Relaxed structures from a DFT study of the bcc W(110) / δ-Ni2Si(010) junction

They can include metastable forms and reference structures, such as a clean host or a free molecule. Learned potentials proposed many of the starting structures, and made any amorphous part.

The stack (56 Ni, 28 Si and 45 W atoms), relaxed in r2SCAN under constraints:
129
Lattice="8.4016 0 0 2.8192 7.9144 0 0 0 36" pbc="T T F"
W 0.937 1.319 6.5
W 3.737 1.319 6.5
W 6.538 1.319 6.5
W 2.81 3.957 6.5
W 5.61 3.957 6.5
W 8.411 3.957 6.5
W 4.683 6.595 6.5
W 7.484 6.595 6.5
W 10.284 6.595 6.5
W 0 0 8.704
W 2.801 0 8.704
W 5.601 0 8.704
W 1.873 2.638 8.704
W 4.674 2.638 8.704
W 7.474 2.638 8.704
W 3.747 5.276 8.704
W 6.547 5.276 8.704
W 9.348 5.276 8.704
W 0.935 1.32 10.912
W 3.735 1.319 10.915
W 6.536 1.318 10.918
W 2.812 3.956 10.919
W 5.611 3.952 10.918
W 8.409 3.954 10.921
W 4.682 6.592 10.918
W 7.482 6.594 10.92
W 10.281 6.596 10.915
W 0.004 0.004 13.112
W 2.805 0.006 13.121
W 5.596 0.002 13.121
W 1.868 2.631 13.125
W 4.669 2.629 13.129
W 7.465 2.643 13.128
W 3.749 5.267 13.101
W 6.553 5.281 13.117
W 9.344 5.275 13.108
W 10.356 6.612 15.246
W 0.925 1.333 15.336
W 6.55 1.285 15.34
W 2.721 3.911 15.293
W 5.544 3.923 15.291
W 8.357 3.992 15.303
W 4.753 6.593 15.264
W 7.551 6.625 15.315
W 3.694 1.301 15.368
Ni 6.66 3.029 17.429
Si 2.155 5.264 17.405
Ni 3.64 7.087 17.416
Si 8.015 1.121 17.537
Si 5.073 1.301 17.488
Ni 3.859 3.258 17.502
Si 5.234 5.181 17.468
Ni 7.64 5.327 17.537
Ni 9.304 7.296 17.517
Ni 6.303 7.403 17.496
Ni 2.092 1.419 17.596
Ni 9.209 3.392 17.564
Si 2.343 3.117 19.341
Ni 3.586 5.111 19.269
Si 7.89 7.065 19.33
Ni 6.377 1.138 19.386
Ni 3.847 1.349 19.413
Si 7.64 3.901 19.385
Ni 9.444 5.326 19.38
Si 4.804 7.858 19.376
Ni 8.785 1.903 19.516
Ni 5.369 3.389 19.521
Ni 5.979 5.878 19.494
Ni 10.94 7.34 19.552
Ni 1.991 1.346 21.317
Si 5.12 1.644 21.298
Ni 7.07 2.805 21.311
Ni 3.536 3.314 21.279
Ni 9.444 3.65 21.29
Si 5.308 4.728 21.332
Ni 7.602 5.3 21.305
Si 2.33 5.589 21.265
Ni 4.272 6.754 21.305
Ni 9.129 7.264 21.282
Ni 6.639 7.601 21.31
Si 8.091 0.769 21.355
Ni 6.374 1.043 23.18
Ni 3.842 1.422 23.189
Ni 8.732 1.919 23.202
Si 2.267 3.08 23.174
Ni 5.441 3.347 23.189
Si 7.706 3.96 23.182
Ni 3.584 5.003 23.174
Ni 9.463 5.378 23.179
Ni 5.941 5.87 23.195
Si 7.879 7.027 23.18
Ni 2.654 7.304 23.194
Si 4.912 7.909 23.181
Si 8.101 0.754 25.066
Ni 1.958 1.361 25.066
Si 5.142 1.63 25.066
Ni 7.075 2.802 25.066
Ni 3.557 3.284 25.066
Ni 9.423 3.663 25.066
Si 5.31 4.711 25.066
Ni 7.568 5.318 25.066
Si 2.351 5.587 25.066
Ni 4.284 6.759 25.066
Ni 9.168 7.241 25.066
Ni 6.632 7.621 25.066
Ni 6.38 1.046 26.946
Ni 3.844 1.426 26.946
Ni 8.729 1.908 26.946
Si 2.259 3.08 26.946
Ni 5.444 3.349 26.946
Si 7.702 3.956 26.946
Ni 3.589 5.004 26.946
Ni 9.455 5.383 26.946
Ni 5.937 5.865 26.946
Si 7.87 7.037 26.946
Ni 2.653 7.306 26.946
Si 4.911 7.914 26.946
Si 8.101 0.754 28.826
Ni 1.958 1.361 28.826
Si 5.142 1.63 28.826
Ni 7.075 2.802 28.826
Ni 3.557 3.284 28.826
Ni 9.423 3.663 28.826
Si 5.31 4.711 28.826
Ni 7.568 5.318 28.826
Si 2.351 5.587 28.826
Ni 4.284 6.759 28.826
Ni 9.168 7.241 28.826
Ni 6.632 7.621 28.826

The stack (56 Ni, 28 Si and 45 W atoms), relaxed in r2SCAN under constraints:
129
Lattice="8.4016 0 0 2.8192 7.9144 0 0 0 36" pbc="T T F"
W 0.937 1.319 6.5
W 3.737 1.319 6.5
W 6.538 1.319 6.5
W 2.81 3.957 6.5
W 5.61 3.957 6.5
W 8.411 3.957 6.5
W 4.683 6.595 6.5
W 7.484 6.595 6.5
W 10.284 6.595 6.5
W 0 0 8.704
W 2.801 0 8.704
W 5.601 0 8.704
W 1.873 2.638 8.704
W 4.674 2.638 8.704
W 7.474 2.638 8.704
W 3.747 5.276 8.704
W 6.547 5.276 8.704
W 9.348 5.276 8.704
W 0.943 1.325 10.918
W 3.732 1.321 10.926
W 6.535 1.319 10.912
W 2.814 3.958 10.926
W 5.598 3.956 10.921
W 8.416 3.961 10.912
W 4.678 6.593 10.925
W 7.476 6.591 10.909
W 10.291 6.599 10.915
W 2.785 0.001 13.15
W 5.591 0.001 13.089
W 1.886 2.647 13.143
W 4.647 2.65 13.145
W 7.469 2.648 13.081
W 6.532 5.275 13.1
W 9.383 5.278 13.102
W 2.842 7.906 13.123
W 3.759 5.278 13.172
W 6.517 1.285 15.207
W 8.418 3.997 15.221
W 7.514 6.56 15.224
W 0.869 1.352 15.294
W 5.622 3.942 15.328
W 10.313 6.633 15.298
W 3.692 1.265 15.358
W 4.736 6.562 15.432
W 2.826 3.986 15.479
Si 7.262 2.875 17.191
Ni 8.675 7.331 17.337
Ni 1.819 0.593 17.417
Ni 7.839 0.636 17.419
Ni 5.344 1.815 17.379
Ni 9.46 2.985 17.384
Ni 7.139 5.186 17.429
Si 9.56 5.249 17.362
Ni 3.267 6.247 17.489
Si 6.471 7.413 17.476
Ni 4.757 4.277 17.622
Si 3.236 2.485 17.672
Ni 5.194 6.251 19.146
Si 6.057 0.807 19.316
Si 0.711 0.101 19.352
Ni 7.982 2.158 19.376
Si 6.325 4.154 19.405
Ni 8.615 4.578 19.437
Si 3.31 4.89 19.404
Ni 10.082 6.59 19.359
Ni 3.066 0.706 19.514
Ni 7.557 6.782 19.503
Ni 4.614 2.659 19.565
Ni 2.059 2.949 19.606
Ni 7.386 0.381 21.24
Ni 3.642 6.619 21.226
Si 5.899 7.151 21.25
Ni 4.878 0.674 21.307
Ni 1.324 1.178 21.328
Ni 6.442 2.667 21.314
Si 8.714 3.219 21.293
Ni 4.594 4.347 21.338
Ni 2.058 4.699 21.335
Ni 6.972 5.141 21.348
Si 8.898 6.334 21.298
Si 3.3 2.321 21.375
Si 0.72 0.023 23.176
Ni 2.975 0.629 23.18
Si 6.171 0.896 23.171
Ni 8.088 2.078 23.185
Ni 4.594 2.55 23.212
Ni 2.043 2.943 23.207
Si 6.322 3.999 23.196
Ni 8.597 4.595 23.2
Si 3.36 4.883 23.194
Ni 5.29 6.055 23.17
Ni 10.18 6.542 23.177
Ni 7.649 6.896 23.199
Ni 7.401 0.319 25.068
Ni 4.866 0.698 25.068
Ni 1.348 1.18 25.068
Si 3.28 2.353 25.068
Ni 6.465 2.622 25.068
Si 8.723 3.229 25.068
Ni 4.61 4.276 25.068
Ni 2.074 4.656 25.068
Ni 6.959 5.138 25.068
Si 8.891 6.31 25.068
Ni 3.674 6.579 25.068
Si 5.932 7.186 25.068
Si 0.721 0.026 26.948
Ni 2.979 0.633 26.948
Si 6.164 0.902 26.948
Ni 8.096 2.074 26.948
Ni 4.579 2.556 26.948
Ni 2.043 2.936 26.948
Si 6.331 3.983 26.948
Ni 8.589 4.59 26.948
Si 3.372 4.859 26.948
Ni 5.305 6.031 26.948
Ni 10.189 6.514 26.948
Ni 7.653 6.893 26.948
Ni 7.401 0.319 28.828
Ni 4.866 0.698 28.828
Ni 1.348 1.18 28.828
Si 3.28 2.353 28.828
Ni 6.465 2.622 28.828
Si 8.723 3.229 28.828
Ni 4.61 4.276 28.828
Ni 2.074 4.656 28.828
Ni 6.959 5.138 28.828
Si 8.891 6.31 28.828
Ni 3.674 6.579 28.828
Si 5.932 7.186 28.828

One of the parted halves (45 W atoms), relaxed in r2SCAN with the first 18 atoms held:
45
Lattice="8.4016 0 0 2.8192 7.9144 0 0 0 36" pbc="T T F"
W 0.937 1.319 6.5
W 3.737 1.319 6.5
W 6.538 1.319 6.5
W 2.81 3.957 6.5
W 5.61 3.957 6.5
W 8.411 3.957 6.5
W 4.683 6.595 6.5
W 7.484 6.595 6.5
W 10.284 6.595 6.5
W 0 0 8.704
W 2.801 0 8.704
W 5.601 0 8.704
W 1.873 2.638 8.704
W 4.674 2.638 8.704
W 7.474 2.638 8.704
W 3.747 5.276 8.704
W 6.547 5.276 8.704
W 9.348 5.276 8.704
W 0.937 1.318 10.914
W 3.737 1.319 10.914
W 6.538 1.318 10.914
W 2.81 3.957 10.914
W 5.611 3.957 10.914
W 8.411 3.956 10.914
W 4.683 6.595 10.914
W 7.484 6.595 10.914
W 10.284 6.594 10.914
W 1.874 2.637 13.132
W 4.674 2.637 13.132
W 7.475 2.637 13.132
W 3.747 5.275 13.132
W 6.548 5.275 13.132
W 9.348 5.276 13.132
W 2.82 7.914 13.132
W 5.62 7.913 13.132
W 8.421 7.914 13.132
W 0.937 1.318 15.24
W 3.738 1.317 15.24
W 6.538 1.318 15.241
W 2.81 3.955 15.24
W 5.611 3.955 15.241
W 8.411 3.956 15.24
W 4.684 6.594 15.24
W 7.484 6.594 15.24
W 10.285 6.594 15.24

One of the parted halves (56 Ni and 28 Si atoms), relaxed in r2SCAN with the first 36 atoms held:
84
Lattice="8.4016 0 0 2.8192 7.9144 0 0 0 36" pbc="T T F"
Si 8.101 0.754 25.066
Ni 1.958 1.361 25.066
Si 5.142 1.63 25.066
Ni 7.075 2.802 25.066
Ni 3.557 3.284 25.066
Ni 9.423 3.663 25.066
Si 5.31 4.711 25.066
Ni 7.568 5.318 25.066
Si 2.351 5.587 25.066
Ni 4.284 6.759 25.066
Ni 9.168 7.241 25.066
Ni 6.632 7.621 25.066
Ni 6.38 1.046 26.946
Ni 3.844 1.426 26.946
Ni 8.729 1.908 26.946
Si 2.259 3.08 26.946
Ni 5.444 3.349 26.946
Si 7.702 3.956 26.946
Ni 3.589 5.004 26.946
Ni 9.455 5.383 26.946
Ni 5.937 5.865 26.946
Si 7.87 7.037 26.946
Ni 2.653 7.306 26.946
Si 4.911 7.914 26.946
Si 8.101 0.754 28.826
Ni 1.958 1.361 28.826
Si 5.142 1.63 28.826
Ni 7.075 2.802 28.826
Ni 3.557 3.284 28.826
Ni 9.423 3.663 28.826
Si 5.31 4.711 28.826
Ni 7.568 5.318 28.826
Si 2.351 5.587 28.826
Ni 4.284 6.759 28.826
Ni 9.168 7.241 28.826
Ni 6.632 7.621 28.826
Si 8.493 0.94 17.43
Si 5.702 4.897 17.429
Si 4.767 1.585 17.466
Ni 6.831 2.607 17.535
Ni 3.666 3.767 17.454
Si 1.976 5.542 17.467
Ni 4.04 6.564 17.536
Ni 9.276 7.724 17.454
Ni 2.3 1.57 17.621
Ni 9.296 3.516 17.637
Ni 7.91 5.528 17.622
Ni 6.505 7.473 17.637
Si 2.357 3.16 19.338
Si 7.59 3.946 19.27
Si 7.967 7.118 19.338
Si 4.798 7.904 19.27
Ni 5.31 3.398 19.373
Ni 10.921 7.355 19.373
Ni 6.368 1.172 19.504
Ni 8.765 1.931 19.479
Ni 3.576 5.129 19.504
Ni 5.973 5.888 19.479
Ni 3.829 1.367 19.553
Ni 9.439 5.324 19.553
Si 8.087 0.777 21.292
Ni 1.975 1.354 21.305
Si 5.135 1.655 21.342
Ni 7.053 2.863 21.259
Ni 3.539 3.307 21.299
Ni 9.418 3.627 21.337
Si 5.296 4.734 21.292
Ni 7.586 5.311 21.305
Si 2.344 5.612 21.343
Ni 4.261 6.82 21.259
Ni 9.15 7.264 21.299
Ni 6.627 7.584 21.337
Ni 6.38 1.051 23.188
Ni 3.835 1.425 23.195
Ni 8.73 1.903 23.182
Si 2.261 3.078 23.185
Ni 5.445 3.354 23.174
Si 7.7 3.947 23.174
Ni 3.589 5.008 23.188
Ni 9.445 5.382 23.195
Ni 5.939 5.86 23.182
Si 7.871 7.036 23.185
Ni 2.654 7.311 23.174
Si 4.909 7.904 23.174
